Relaxed surfaces of MoC (Immm)

Miller indices refer to the conventional cell with roughly a = 2.9 Å, b = 2.8 Å, c = 30.6 Å. A slab's termination, or an adsorbate's site, needn't be the most stable one. Unless it was free, the lattice is the bulk crystal's, which may come from another functional.

A (001) slab (6 C and 6 Mo atoms), relaxed in r2SCAN with the first 4 atoms held:
12
Lattice="2.8409 0 0 0 2.9006 0 0 0 28.3782" pbc="T T F"
C 0 0 12.324
Mo 1.42 1.45 13.103
Mo 0 0 15.276
C 1.42 1.45 16.054
C 0 0 7.499
Mo 1.42 1.45 8.08
C 0 1.45 9.798
Mo 1.42 0 10.616
Mo 0 1.45 17.763
C 1.42 0 18.58
Mo 0 0 20.298
C 1.42 1.45 20.879
